Relaxed crystal structures

Y2ScGe2 (P4/mbm), relaxed in r2SCAN:
{"group": "P4/mbm", "cell": {"a": 7.335, "c": 4.261}, "sites": [["Y", "4h", 0.1737, 0.6737, 0.5], ["Sc", "2a", 0, 0, 0], ["Ge", "4g", 0.3724, 0.8724, 0]]}

ScZr2Ge2 (P4/mbm), relaxed in r2SCAN:
{"group": "P4/mbm", "cell": {"a": 7.183, "c": 3.795}, "sites": [["Zr", "4h", 0.1665, 0.6665, 0.5], ["Sc", "2a", 0, 0, 0], ["Ge", "4g", 0.3677, 0.8677, 0]]}

Sc2ZrGe2 (P4/mbm), relaxed in r2SCAN:
{"group": "P4/mbm", "cell": {"a": 7.212, "c": 3.831}, "sites": [["Sc", "4h", 0.1694, 0.6694, 0.5], ["Zr", "2a", 0, 0, 0], ["Ge", "4g", 0.3667, 0.8667, 0]]}

Y2ZrGe2 (P4/mbm), relaxed in r2SCAN:
{"group": "P4/mbm", "cell": {"a": 7.421, "c": 4.166}, "sites": [["Y", "4h", 0.1685, 0.6685, 0.5], ["Zr", "2a", 0, 0, 0], ["Ge", "4g", 0.3631, 0.8631, 0]]}

Y2GaGe2 (P4/mbm), relaxed in r2SCAN:
{"group": "P4/mbm", "cell": {"a": 7.197, "c": 4.202}, "sites": [["Y", "4h", 0.1798, 0.6798, 0.5], ["Ga", "2a", 0, 0, 0], ["Ge", "4g", 0.3771, 0.8771, 0]]}

Y2MgGe2 (Immm), relaxed in r2SCAN:
{"group": "Immm", "cell": {"a": 4.287, "b": 5.962, "c": 8.789}, "sites": [["Y", "4j", 0.5, 0, 0.2959], ["Mg", "2a", 0, 0, 0], ["Ge", "4h", 0, 0.2145, 0.5]]}

Y2NiGe2 (C2/m), relaxed in r2SCAN:
{"group": "C2/m", "cell": {"a": 10.423, "b": 4.209, "c": 10.204, "beta": 118.22}, "sites": [["Y", "4i", 0.0078, 0, 0.3312], ["Y", "4i", 0.188, 0, 0.1063], ["Ni", "4i", 0.2742, 0, 0.6481], ["Ge", "4i", 0.346, 0, 0.4365], ["Ge", "4i", 0.4883, 0, 0.1235]]}

Y2NiGe2 (C2/m), relaxed in PBEsol:
{"group": "C2/m", "cell": {"a": 10.297, "b": 4.172, "c": 10.104, "beta": 117.86}, "sites": [["Y", "4i", 0.0073, 0, 0.3324], ["Y", "4i", 0.1876, 0, 0.1099], ["Ni", "4i", 0.2777, 0, 0.6521], ["Ge", "4i", 0.3445, 0, 0.4366], ["Ge", "4i", 0.4836, 0, 0.1218]]}

Y2CuGe2 (C2/m), relaxed in r2SCAN:
{"group": "C2/m", "cell": {"a": 10.571, "b": 4.227, "c": 10.252, "beta": 118.17}, "sites": [["Y", "4i", 0.0073, 0, 0.3291], ["Y", "4i", 0.1878, 0, 0.1036], ["Cu", "4i", 0.2788, 0, 0.6462], ["Ge", "4i", 0.354, 0, 0.4326], ["Ge", "4i", 0.4826, 0, 0.1188]]}

Sc2MgGe2 (P4/mbm), relaxed in PBEsol:
{"group": "P4/mbm", "cell": {"a": 6.936, "c": 3.919}, "sites": [["Sc", "4h", 0.1755, 0.6755, 0.5], ["Mg", "2a", 0, 0, 0], ["Ge", "4g", 0.374, 0.874, 0]]}

Y2NiGe2 (Immm), relaxed in PBEsol:
{"group": "Immm", "cell": {"a": 3.892, "b": 5.654, "c": 8.769}, "sites": [["Y", "4j", 0.5, 0, 0.2956], ["Ni", "2a", 0, 0, 0], ["Ge", "4h", 0, 0.251, 0.5]]}

Y2ZnGe2 (P4/mbm), relaxed in PBEsol:
{"group": "P4/mbm", "cell": {"a": 6.932, "c": 4.257}, "sites": [["Y", "4h", 0.1763, 0.6763, 0.5], ["Zn", "2a", 0, 0, 0], ["Ge", "4g", 0.3727, 0.8727, 0]]}

La2AlGe2 (Immm), relaxed in PBEsol:
{"group": "Immm", "cell": {"a": 4.255, "b": 5.972, "c": 9.33}, "sites": [["La", "4j", 0.5, 0, 0.2913], ["Al", "2a", 0, 0, 0], ["Ge", "4h", 0, 0.2228, 0.5]]}
